Relaxed structures: C2/m Ni3Sn4(20-1) on P21/m MoTe2(001)

3 cells of Ni3Sn4(20-1) on 4 of MoTe2(001), with [1-32] along [1-20]; the film is strained by +4.5% and +1.7% in the plane and −1.4% along its normal. The learned potential PET-MAD placed the film on the substrate, for up to three pairs of terminations. DFT then relaxed up to 6 Å on each side of the interface, with the rest of the substrate held and the rest of the film rigid, and the same atoms of each slab alone.

The interface (16 Mo, 27 Ni, 36 Sn and 32 Te atoms), relaxed in r2SCAN+rVV10:
111
Lattice="6.9945 6.3308 0 -6.9945 6.3308 0 0 0 38.4" pbc="T T F"
Te -0.874 3.628 6.877
Te 2.623 3.628 6.877
Te -0.874 9.959 6.877
Te 2.623 9.959 6.877
Te -6.12 6.771 7.449
Te -2.623 6.771 7.449
Te 0.874 6.771 7.449
Te 4.371 6.771 7.449
Mo -2.622 4.297 8.825
Mo 0.876 4.297 8.825
Mo 4.373 4.297 8.825
Mo 0.876 10.628 8.825
Mo -0.877 2.01 9.028
Mo -4.374 8.34 9.028
Mo -0.877 8.34 9.028
Mo 2.62 8.34 9.028
Te -4.378 5.863 10.376
Te -0.881 5.863 10.376
Te 2.616 5.863 10.376
Te 6.113 5.863 10.376
Te -2.623 2.672 10.978
Te 0.874 2.672 10.978
Te -2.623 9.003 10.978
Te 0.874 9.003 10.978
Te -2.685 5.39 13.902
Te 4.422 5.294 13.956
Te 0.815 11.622 14.02
Te 0.936 5.292 14.095
Te -0.88 2.167 14.476
Te 2.593 8.488 14.527
Te -4.3 8.527 14.566
Te -0.88 8.51 14.65
Mo -4.362 4.661 15.893
Mo -1.045 4.661 15.857
Mo 2.86 4.644 16.005
Mo 4.376 6.971 16.046
Mo -0.95 10.979 16.023
Mo -6.052 6.965 16.104
Mo -2.633 6.945 16.156
Mo 0.862 6.93 16.186
Te 0.876 3.153 17.211
Te -2.644 3.066 17.344
Te 0.882 9.439 17.436
Te -2.65 9.419 17.74
Te 6.128 6.495 18.024
Te -0.917 6.121 18.065
Te -4.335 6.238 18.075
Te 2.702 6.377 18.077
Sn 0.665 3.148 20.091
Sn -2.553 3.141 20.34
Ni 3.349 3.129 20.432
Ni -3.841 5.349 20.411
Ni 3.173 7.247 20.419
Sn 0.575 7.502 20.445
Sn 0.563 11.39 20.395
Ni -0.917 0.985 20.528
Ni -0.938 5.293 20.541
Ni -1.07 9.446 20.842
Ni 1.728 5.233 21.232
Ni -5.284 7.365 21.214
Sn 4.489 5.249 21.306
Sn -2.531 7.338 21.325
Ni 1.975 9.459 21.342
Sn 2.357 3.134 22.798
Sn -4.56 5.245 22.833
Sn 2.454 7.333 22.837
Sn -0.067 1.036 23.006
Sn -0.065 5.218 23.014
Sn 0.078 9.458 23.115
Sn 4.806 5.209 24.285
Sn -2.191 7.369 24.295
Sn -2.187 3.128 24.419
Ni 0.536 3.12 24.687
Ni 0.563 7.314 24.708
Ni 0.558 11.604 24.706
Ni 3.338 3.12 25.097
Ni -3.657 5.23 25.097
Ni 3.338 7.34 25.097
Ni -0.892 1.024 25.494
Ni -0.892 5.244 25.494
Ni -0.892 9.465 25.494
Sn 1.867 5.226 25.811
Sn -5.128 7.336 25.811
Sn 1.867 9.446 25.811
Sn -0.352 3.126 27.108
Sn -0.352 7.347 27.108
Sn -0.353 11.567 27.108
Sn -2.678 5.233 27.386
Sn 4.317 7.343 27.386
Sn -2.678 9.454 27.386
Sn 2.089 5.234 28.856
Sn -4.906 7.344 28.856
Sn 2.089 9.454 28.856
Ni -2.157 3.123 28.962
Ni 4.837 5.234 28.962
Ni -2.157 7.344 28.962
Ni 0.555 3.122 29.463
Ni 0.555 7.343 29.463
Ni 0.555 11.563 29.463
Ni 3.384 3.122 29.767
Ni -3.61 5.232 29.767
Ni 3.384 7.343 29.767
Sn -0.931 1.012 30.128
Sn -0.931 5.232 30.128
Sn -0.931 9.453 30.128
Sn -3.058 3.12 31.503
Sn 3.936 5.23 31.503
Sn -3.058 7.34 31.503
Sn 1.631 3.126 31.742
Sn -5.364 5.237 31.742
Sn 1.63 7.347 31.742

The strained slab of C2/m Ni3Sn4(20-1) alone (27 Ni and 36 Sn atoms), relaxed in r2SCAN+rVV10:
63
Lattice="6.9945 6.3308 0 -6.9945 6.3308 0 0 0 25.6" pbc="T T F"
Sn 0.694 3.07 6.987
Sn 0.695 7.29 6.987
Sn 0.695 11.511 6.987
Ni 3.295 3.07 7.452
Ni -3.7 5.18 7.452
Ni 3.295 7.291 7.452
Ni -0.858 0.959 7.61
Ni -0.858 5.18 7.61
Ni -0.858 9.4 7.61
Sn -2.413 3.07 7.872
Sn 4.582 5.18 7.869
Sn -2.413 7.29 7.869
Ni 1.77 5.18 8.077
Ni -5.224 7.29 8.077
Ni 1.77 9.4 8.077
Sn 2.361 3.069 9.708
Sn -4.634 5.179 9.708
Sn 2.361 7.29 9.708
Sn 0.019 0.959 9.943
Sn 0.019 5.18 9.943
Sn 0.018 9.4 9.943
Sn -2.196 3.071 11.076
Sn 4.799 5.181 11.076
Sn -2.196 7.291 11.076
Ni 0.562 3.07 11.608
Ni 0.562 7.29 11.608
Ni 0.562 11.511 11.608
Ni 3.334 3.066 11.962
Ni -3.66 5.176 11.962
Ni 3.334 7.286 11.962
Ni -0.896 0.969 12.359
Ni -0.896 5.19 12.359
Ni -0.896 9.41 12.359
Sn 1.863 5.172 12.676
Sn -5.131 7.282 12.676
Sn 1.863 9.392 12.676
Sn -0.356 3.072 13.973
Sn -0.356 7.292 13.973
Sn -0.356 11.513 13.973
Sn -2.681 5.179 14.251
Sn 4.313 7.289 14.251
Sn -2.681 9.399 14.251
Sn 2.085 5.18 15.721
Sn -4.909 7.29 15.721
Sn 2.086 9.4 15.721
Ni -2.161 3.069 15.827
Ni 4.834 5.179 15.827
Ni -2.161 7.29 15.827
Ni 0.551 3.068 16.328
Ni 0.551 7.288 16.328
Ni 0.551 11.509 16.328
Ni 3.381 3.068 16.632
Ni -3.614 5.178 16.632
Ni 3.38 7.288 16.632
Sn -0.934 0.958 16.993
Sn -0.934 5.178 16.993
Sn -0.934 9.399 16.993
Sn -3.062 3.066 18.368
Sn 3.933 5.176 18.368
Sn -3.062 7.286 18.368
Sn 1.627 3.072 18.607
Sn -5.367 5.182 18.607
Sn 1.627 7.293 18.607

The interface (16 Mo, 27 Ni, 36 Sn and 32 Te atoms), relaxed in r2SCAN+rVV10:
111
Lattice="6.9945 6.3308 0 -6.9945 6.3308 0 0 0 38.4" pbc="T T F"
Te -2.618 5.041 6.665
Te 0.879 5.041 6.665
Te 4.376 5.041 6.665
Te 0.879 11.372 6.665
Te -0.872 1.897 7.235
Te -4.369 8.228 7.235
Te -0.872 8.228 7.235
Te 2.625 8.228 7.235
Mo -4.368 4.376 8.615
Mo -0.871 4.376 8.615
Mo 2.627 4.376 8.615
Mo -0.871 10.707 8.615
Mo -6.121 6.663 8.815
Mo -2.623 6.663 8.815
Mo 0.874 6.663 8.815
Mo 4.371 6.663 8.815
Te -2.622 2.803 10.164
Te 0.876 2.803 10.164
Te -2.622 9.134 10.164
Te 0.875 9.134 10.164
Te -4.372 5.999 10.764
Te -0.874 5.999 10.764
Te 2.623 5.999 10.764
Te 6.12 5.999 10.764
Te -0.854 3.329 13.703
Te 2.637 3.339 13.684
Te -0.849 9.668 13.685
Te 2.658 9.667 13.685
Te -6.103 6.47 14.295
Te -2.6 6.471 14.287
Te 0.889 6.478 14.277
Te 4.396 6.474 14.287
Mo 0.892 4.014 15.644
Mo 4.39 3.983 15.63
Mo 0.918 10.311 15.636
Mo -2.597 3.988 15.652
Mo -0.857 1.699 15.845
Mo -4.342 8.025 15.818
Mo -0.863 8.027 15.825
Mo 2.637 8.019 15.816
Te -0.845 11.872 17.135
Te 2.664 5.548 17.161
Te -4.344 5.553 17.167
Te -0.859 5.557 17.195
Te 0.906 2.362 17.761
Te 0.899 8.636 17.759
Te -2.612 8.681 17.783
Te 4.377 8.67 17.797
Sn 1.377 5.556 20.359
Sn -5.581 7.107 20.439
Sn 1.422 10.3 20.413
Sn 5.723 5.558 20.524
Sn -0.93 3.531 20.668
Sn -0.923 7.641 20.713
Sn 3.829 3.498 22.037
Sn -3.112 5.57 21.982
Sn 3.841 7.679 22.047
Ni -0.453 1.379 22.209
Ni -0.455 9.784 22.23
Ni -0.381 5.586 22.396
Ni 2.402 5.59 22.672
Ni -4.615 7.721 22.681
Ni 2.384 9.773 22.686
Ni -1.927 3.472 23.134
Ni -1.963 7.697 23.13
Ni 5.126 5.587 23.19
Sn 0.838 3.458 23.331
Sn 0.841 7.713 23.339
Sn 0.817 11.905 23.347
Sn -1.352 1.371 24.72
Sn -1.368 5.594 24.749
Sn -1.362 9.8 24.72
Sn -3.668 3.485 25.044
Sn 3.337 5.595 25.044
Sn -3.681 7.703 25.046
Sn 1.067 3.475 26.325
Sn -5.928 5.585 26.325
Sn 1.067 7.696 26.325
Ni 3.831 3.492 26.639
Ni -3.164 5.603 26.639
Ni 3.831 7.713 26.639
Ni -0.405 1.363 27.038
Ni -0.405 5.584 27.038
Ni -0.405 9.804 27.038
Ni 2.359 5.57 27.435
Ni -4.635 7.68 27.435
Ni 2.359 9.79 27.435
Sn -1.874 3.48 27.85
Sn 5.12 5.59 27.85
Sn -1.875 7.701 27.85
Sn 2.927 3.469 29.065
Sn -4.067 5.579 29.065
Sn 2.927 7.689 29.065
Sn 0.576 1.366 29.283
Sn 0.576 5.586 29.283
Sn 0.576 9.807 29.283
Ni 1.125 3.475 30.935
Ni -5.869 5.585 30.935
Ni 1.126 7.696 30.935
Sn -1.671 3.471 31.032
Sn 5.324 5.581 31.032
Sn -1.671 7.692 31.032
Ni 3.788 3.471 31.413
Ni -3.206 5.582 31.413
Ni 3.788 7.692 31.413
Ni -0.407 1.361 31.503
Ni -0.407 5.582 31.503
Ni -0.407 9.803 31.503
Sn 2.204 5.585 32.015
Sn -4.79 7.695 32.015
Sn 2.204 9.805 32.015

The strained slab of C2/m Ni3Sn4(20-1) alone (27 Ni and 36 Sn atoms), relaxed in r2SCAN+rVV10:
63
Lattice="6.9945 6.3308 0 -6.9945 6.3308 0 0 0 25.6" pbc="T T F"
Sn 1.457 1.434 6.946
Sn 1.458 5.664 6.946
Sn 1.456 9.888 6.947
Sn -0.938 3.552 7.164
Sn 6.049 5.662 7.16
Sn -0.94 7.773 7.163
Sn -3.059 5.661 8.559
Sn 3.936 7.771 8.56
Sn -3.059 9.882 8.561
Ni -0.368 1.442 8.883
Ni -0.367 5.662 8.884
Ni -0.369 9.882 8.883
Ni 2.489 5.661 9.267
Ni -4.506 7.771 9.267
Ni 2.489 9.881 9.267
Ni -1.804 3.551 9.748
Ni 5.192 5.661 9.75
Ni -1.803 7.771 9.749
Sn 0.936 3.551 9.808
Sn -6.059 5.661 9.805
Sn 0.935 7.772 9.807
Sn -1.268 1.441 11.324
Sn -1.268 5.661 11.324
Sn -1.268 9.882 11.324
Sn -3.583 3.555 11.624
Sn 3.411 5.665 11.625
Sn -3.583 7.775 11.624
Sn 1.158 3.543 12.916
Sn -5.836 5.654 12.916
Sn 1.158 7.764 12.916
Ni 3.922 3.56 13.23
Ni -3.073 5.671 13.23
Ni 3.922 7.781 13.23
Ni -0.314 1.431 13.63
Ni -0.314 5.652 13.63
Ni -0.314 9.872 13.63
Ni 2.45 5.638 14.027
Ni -4.544 7.748 14.027
Ni 2.45 9.858 14.027
Sn -1.783 3.548 14.442
Sn 5.211 5.659 14.442
Sn -1.783 7.769 14.442
Sn 3.019 3.537 15.657
Sn -3.976 5.647 15.657
Sn 3.019 7.757 15.657
Sn 0.667 1.434 15.875
Sn 0.667 5.654 15.875
Sn 0.667 9.875 15.875
Ni 1.217 3.543 17.526
Ni -5.778 5.654 17.526
Ni 1.217 7.764 17.526
Sn -1.58 3.539 17.624
Sn 5.415 5.649 17.624
Sn -1.58 7.76 17.624
Ni 3.879 3.539 18.005
Ni -3.115 5.65 18.005
Ni 3.879 7.76 18.005
Ni -0.315 1.43 18.094
Ni -0.315 5.65 18.094
Ni -0.315 9.871 18.094
Sn 2.296 5.653 18.607
Sn -4.699 7.763 18.607
Sn 2.296 9.873 18.607
